Relaxed structures: P213 PdGa(111) on P63/mmc MoSe2(0001)

1 cell of PdGa(111) on 4 of MoSe2(0001), with [1-10] along [11-20]; the film is strained by −4.3% and −4.3% in the plane and +5.2% along its normal. The learned potential PET-MAD placed the film on the substrate, for up to three pairs of terminations. DFT then relaxed up to 6 Å on each side of the interface, with the rest of the substrate held and the rest of the film rigid, and the same atoms of each slab alone.

The interface (20 Ga, 16 Mo, 20 Pd and 32 Se atoms), relaxed in r2SCAN+rVV10:
88
Lattice="6.6199 0 0 -3.31 5.733 0 0 0 53.76" pbc="T T F"
Se 1.66 0.955 7.208
Se 4.97 0.955 7.208
Se 0.005 3.822 7.208
Se 3.315 3.822 7.208
Mo 0.003 1.91 8.863
Mo 3.313 1.91 8.863
Mo -1.652 4.777 8.863
Mo 1.658 4.777 8.863
Se 1.657 0.954 10.512
Se 4.967 0.954 10.512
Se 0.002 3.821 10.512
Se 3.312 3.821 10.512
Se 0 1.911 13.796
Se 3.31 1.911 13.796
Se -1.655 4.777 13.796
Se 1.655 4.777 13.796
Mo 1.655 0.956 15.456
Mo 4.965 0.956 15.456
Mo 0 3.822 15.456
Mo 3.31 3.822 15.456
Se 0 1.911 17.115
Se 3.31 1.911 17.115
Se -1.655 4.777 17.115
Se 1.655 4.777 17.115
Se 1.655 0.956 20.359
Se 4.965 0.956 20.359
Se 0 3.822 20.359
Se 3.31 3.822 20.359
Mo 0 1.911 22.019
Mo 3.31 1.911 22.019
Mo -1.655 4.777 22.019
Mo 1.655 4.777 22.019
Se 1.655 0.956 23.678
Se 4.965 0.956 23.678
Se 0 3.822 23.678
Se 3.31 3.822 23.678
Se 3.334 1.926 26.895
Se 0.019 1.956 26.894
Se -1.66 4.804 26.894
Se 1.667 4.807 26.892
Mo 1.668 0.984 28.543
Mo 4.999 0.983 28.552
Mo 3.311 3.833 28.551
Mo 0.003 3.871 28.55
Se 3.332 1.899 30.213
Se 0.046 1.97 30.212
Se -1.684 4.82 30.212
Se 1.667 4.806 30.198
Pd 3.318 1.229 32.724
Pd 0.669 2.3 32.719
Pd -2.244 5.205 32.72
Ga 5.587 0.619 33.492
Ga 2.708 3.55 33.487
Ga 0.069 4.571 33.482
Pd -1.629 2.916 34.414
Ga 1.68 0.997 34.669
Pd 4.023 0.414 35.575
Pd 1.023 3.322 35.573
Pd 3.312 4.999 35.578
Ga -0.613 1.633 36.516
Ga 3.372 2.672 36.522
Ga -1.026 4.425 36.517
Pd 1.68 0.997 37.296
Ga 1.685 4.823 37.588
Pd 4.33 1.387 38.542
Pd 0.034 3.105 38.543
Pd 4.004 4.258 38.545
Ga 0.071 0.78 39.482
Ga 2.298 2.518 39.485
Ga -0.62 5.453 39.484
Pd 1.686 4.828 40.271
Ga -1.623 2.917 40.549
Pd 3.336 1.188 41.483
Pd 0.705 2.345 41.484
Pd -2.292 5.221 41.482
Ga 5.607 0.611 42.451
Ga 2.697 3.537 42.453
Ga 0.067 4.599 42.45
Pd -1.62 2.915 43.191
Ga 1.688 1.006 43.476
Pd 4.035 0.433 44.446
Pd 1.013 3.326 44.445
Pd 3.328 4.994 44.444
Ga -0.645 1.669 45.499
Ga 3.433 2.696 45.502
Ga -1.028 4.383 45.496
Pd 1.69 1.004 45.957
Ga 1.695 4.823 46.621

The strained slab of P213 PdGa(111) alone (20 Ga and 20 Pd atoms), relaxed in r2SCAN+rVV10:
40
Lattice="6.6199 0 0 -3.31 5.733 0 0 0 26.88" pbc="T T F"
Pd 3.292 1.219 6.522
Pd 0.699 2.283 6.517
Pd -2.231 5.239 6.516
Ga 5.576 0.611 7.154
Ga 2.715 3.571 7.156
Ga 0.094 4.563 7.151
Pd -1.623 2.916 8.097
Ga 1.683 1 8.429
Pd 4.036 0.405 9.324
Pd 1.027 3.329 9.328
Pd 3.31 4.992 9.324
Ga -0.609 1.635 10.22
Ga 3.383 2.667 10.224
Ga -1.03 4.42 10.22
Pd 1.685 0.995 11.028
Ga 1.69 4.825 11.332
Pd 4.332 1.387 12.256
Pd 0.036 3.105 12.257
Pd 4.006 4.258 12.259
Ga 0.073 0.78 13.197
Ga 2.3 2.518 13.2
Ga -0.618 5.453 13.199
Pd 1.688 4.828 13.986
Ga -1.621 2.917 14.264
Pd 3.338 1.188 15.197
Pd 0.707 2.345 15.198
Pd -2.29 5.221 15.197
Ga 5.61 0.611 16.165
Ga 2.699 3.537 16.168
Ga 0.069 4.599 16.165
Pd -1.618 2.915 16.905
Ga 1.69 1.006 17.191
Pd 4.037 0.433 18.16
Pd 1.015 3.326 18.159
Pd 3.33 4.994 18.159
Ga -0.643 1.669 19.213
Ga 3.435 2.696 19.216
Ga -1.026 4.383 19.21
Pd 1.692 1.004 19.671
Ga 1.697 4.823 20.336

The interface (20 Ga, 16 Mo, 20 Pd and 32 Se atoms), relaxed in r2SCAN+rVV10:
88
Lattice="6.6199 0 0 -3.31 5.733 0 0 0 53.76" pbc="T T F"
Se 1.66 0.955 7.455
Se 4.97 0.955 7.455
Se 0.005 3.822 7.455
Se 3.315 3.822 7.455
Mo 0.003 1.91 9.11
Mo 3.313 1.91 9.11
Mo -1.652 4.777 9.11
Mo 1.658 4.777 9.11
Se 1.657 0.954 10.759
Se 4.967 0.954 10.759
Se 0.002 3.821 10.759
Se 3.312 3.821 10.759
Se 0 1.911 14.044
Se 3.31 1.911 14.044
Se -1.655 4.777 14.044
Se 1.655 4.777 14.044
Mo 1.655 0.956 15.703
Mo 4.965 0.956 15.703
Mo 0 3.822 15.703
Mo 3.31 3.822 15.703
Se 0 1.911 17.362
Se 3.31 1.911 17.362
Se -1.655 4.777 17.362
Se 1.655 4.777 17.362
Se 1.655 0.956 20.607
Se 4.965 0.956 20.607
Se 0 3.822 20.607
Se 3.31 3.822 20.607
Mo 0 1.911 22.266
Mo 3.31 1.911 22.266
Mo -1.655 4.777 22.266
Mo 1.655 4.777 22.266
Se 1.655 0.956 23.925
Se 4.965 0.956 23.925
Se 0 3.822 23.925
Se 3.31 3.822 23.925
Se 0.01 1.949 27.14
Se 3.311 1.953 27.131
Se -1.651 4.829 27.136
Se 1.66 4.83 27.138
Mo 1.669 1.006 28.805
Mo 4.963 1.022 28.797
Mo -0.005 3.861 28.776
Mo 3.325 3.856 28.785
Se 1.667 4.829 30.417
Se 0.001 1.959 30.475
Se 3.315 1.965 30.486
Se -1.659 4.814 30.466
Pd -0.697 3.478 32.593
Ga 2.582 5.334 32.846
Pd 0.905 1.332 33.634
Pd 3.201 3.051 33.627
Pd 3.596 0.243 33.659
Ga -1.733 4.764 34.529
Ga 5.254 1.952 34.555
Ga 0.902 3.676 34.564
Pd 2.584 5.373 35.447
Ga 2.565 1.552 35.647
Pd 0.231 2.131 36.591
Pd 4.247 3.306 36.584
Pd -0.056 4.976 36.598
Ga 4.868 0.94 37.55
Ga 1.969 3.856 37.549
Ga -2.413 5.615 37.552
Pd 2.578 1.558 38.323
Ga -0.731 3.469 38.601
Pd -0.065 1.177 39.564
Pd 3.57 4.039 39.563
Pd 0.921 5.191 39.566
Ga 1.966 0.046 40.504
Ga 4.194 1.785 40.505
Ga 1.575 2.844 40.506
Pd -0.73 3.47 41.319
Ga 2.579 5.382 41.558
Pd 3.555 0.233 42.511
Pd 0.94 1.378 42.511
Pd 3.24 3.07 42.509
Ga 5.277 1.965 43.469
Ga 0.884 3.695 43.471
Ga -1.73 4.754 43.467
Pd 2.581 5.386 44.144
Ga 2.578 1.566 44.599
Pd 0.244 2.135 45.493
Pd 4.238 3.304 45.489
Pd -0.057 4.991 45.49
Ga 4.798 0.994 46.342
Ga 1.964 3.781 46.348
Ga -2.338 5.662 46.341

The strained slab of P213 PdGa(111) alone (20 Ga and 20 Pd atoms), relaxed in r2SCAN+rVV10:
40
Lattice="6.6199 0 0 -3.31 5.733 0 0 0 26.88" pbc="T T F"
Pd -0.724 3.494 6.632
Ga 2.588 5.402 6.617
Pd 3.619 0.273 7.584
Pd 0.932 1.347 7.594
Pd 3.203 3.134 7.585
Ga 5.253 1.956 8.489
Ga 0.928 3.71 8.49
Ga -1.734 4.819 8.488
Pd 2.59 5.406 9.38
Ga 2.594 1.584 9.581
Pd 0.245 2.155 10.513
Pd 4.258 3.326 10.514
Pd -0.048 4.998 10.514
Ga 4.883 0.958 11.487
Ga 1.979 3.88 11.485
Ga -2.405 5.638 11.49
Pd 2.59 1.579 12.255
Ga -0.72 3.49 12.533
Pd -0.054 1.198 13.495
Pd 3.582 4.06 13.494
Pd 0.933 5.212 13.497
Ga 1.978 0.067 14.435
Ga 4.206 1.806 14.437
Ga 1.587 2.865 14.438
Pd -0.718 3.492 15.25
Ga 2.59 5.404 15.49
Pd 3.567 0.254 16.442
Pd 0.952 1.399 16.442
Pd 3.252 3.091 16.441
Ga 5.288 1.986 17.4
Ga 0.896 3.716 17.402
Ga -1.718 4.775 17.398
Pd 2.593 5.407 18.076
Ga 2.589 1.587 18.53
Pd 0.255 2.156 19.424
Pd 4.249 3.325 19.421
Pd -0.046 5.013 19.421
Ga 4.81 1.015 20.273
Ga 1.976 3.803 20.279
Ga -2.326 5.683 20.273

The interface (20 Ga, 16 Mo, 20 Pd and 32 Se atoms), relaxed in r2SCAN+rVV10:
88
Lattice="6.6199 0 0 -3.31 5.733 0 0 0 53.76" pbc="T T F"
Se 1.66 0.955 7.351
Se 4.97 0.955 7.351
Se 0.005 3.822 7.351
Se 3.315 3.822 7.351
Mo 0.003 1.91 9.005
Mo 3.313 1.91 9.005
Mo -1.652 4.777 9.005
Mo 1.658 4.777 9.005
Se 1.657 0.954 10.654
Se 4.967 0.954 10.654
Se 0.002 3.821 10.654
Se 3.312 3.821 10.654
Se 0 1.911 13.939
Se 3.31 1.911 13.939
Se -1.655 4.777 13.939
Se 1.655 4.777 13.939
Mo 1.655 0.956 15.599
Mo 4.965 0.956 15.599
Mo 0 3.822 15.599
Mo 3.31 3.822 15.599
Se 0 1.911 17.258
Se 3.31 1.911 17.258
Se -1.655 4.777 17.258
Se 1.655 4.777 17.258
Se 1.655 0.956 20.502
Se 4.965 0.956 20.502
Se 0 3.822 20.502
Se 3.31 3.822 20.502
Mo 0 1.911 22.162
Mo 3.31 1.911 22.162
Mo -1.655 4.777 22.162
Mo 1.655 4.777 22.162
Se 1.655 0.956 23.821
Se 4.965 0.956 23.821
Se 0 3.822 23.821
Se 3.31 3.822 23.821
Se 0 1.87 27.019
Se 3.317 1.879 27.031
Se 1.677 4.739 27.022
Se -1.646 4.759 27.022
Mo 0.008 3.787 28.643
Mo 1.656 0.934 28.693
Mo 4.97 0.915 28.687
Mo 3.336 3.79 28.689
Se 3.32 1.88 30.348
Se 1.666 4.719 30.346
Se -0.019 1.898 30.355
Se -1.614 4.758 30.357
Ga 3.264 5.582 32.437
Pd -0.638 2.159 33.133
Pd -1.039 4.959 33.131
Pd 1.59 3.886 33.188
Ga 4.251 0.52 33.991
Ga 1.716 1.526 34.014
Ga 3.87 3.211 34
Pd 3.277 5.572 34.955
Ga -0.045 3.67 35.14
Pd 2.611 0.249 36.098
Pd 4.916 1.926 36.09
Pd 2.31 3.089 36.099
Ga 0.575 1.358 37.046
Ga -2.329 4.291 37.053
Ga 1.655 5.345 37.052
Pd -0.033 3.66 37.801
Ga 3.276 1.76 38.105
Pd 1.623 0.038 39.068
Pd 5.593 1.19 39.07
Pd 2.609 4.053 39.067
Ga 0.969 2.386 40.009
Ga -1.65 3.446 40.007
Ga 0.577 5.184 40.01
Pd 3.275 1.761 40.796
Ga 3.276 5.582 41.074
Pd -0.701 2.157 42.003
Pd 1.612 3.853 42.003
Pd -1.013 5.009 42.005
Ga 4.287 0.475 42.987
Ga 1.662 1.53 42.984
Ga 3.882 3.273 42.985
Pd 3.28 5.582 43.706
Ga -0.032 3.674 43.992
Pd 2.613 0.246 44.971
Pd 4.926 1.942 44.97
Pd 2.298 3.098 44.971
Ga 0.616 1.342 45.979
Ga -2.371 4.277 45.983
Ga 1.663 5.399 45.991
Pd -0.031 3.671 46.484

The strained slab of P213 PdGa(111) alone (20 Ga and 20 Pd atoms), relaxed in r2SCAN+rVV10:
40
Lattice="6.6199 0 0 -3.31 5.733 0 0 0 28" pbc="T T F"
Ga 3.289 5.565 6.902
Pd -0.62 2.114 7.838
Pd 1.606 3.897 7.831
Pd -1.054 4.923 7.826
Ga 4.259 0.491 8.575
Ga 1.721 1.51 8.577
Ga 3.874 3.203 8.588
Pd 3.28 5.559 9.566
Ga -0.027 3.651 9.796
Pd 2.61 0.242 10.693
Pd 4.921 1.907 10.695
Pd 2.32 3.079 10.693
Ga 0.582 1.348 11.656
Ga -2.322 4.276 11.657
Ga 1.66 5.331 11.661
Pd -0.026 3.65 12.42
Ga 3.282 1.745 12.708
Pd 1.629 0.022 13.67
Pd 5.599 1.175 13.672
Pd 2.615 4.038 13.67
Ga 0.975 2.37 14.612
Ga -1.644 3.43 14.61
Ga 0.583 5.168 14.613
Pd 3.281 1.745 15.399
Ga 3.282 5.567 15.677
Pd -0.695 2.141 16.606
Pd 1.618 3.837 16.606
Pd -1.007 4.993 16.608
Ga 4.293 0.46 17.59
Ga 1.668 1.514 17.587
Ga 3.888 3.257 17.588
Pd 3.286 5.566 18.309
Ga -0.026 3.658 18.595
Pd 2.619 0.231 19.574
Pd 4.932 1.926 19.573
Pd 2.304 3.082 19.574
Ga 0.622 1.327 20.582
Ga -2.365 4.261 20.586
Ga 1.669 5.384 20.593
Pd -0.025 3.655 21.087
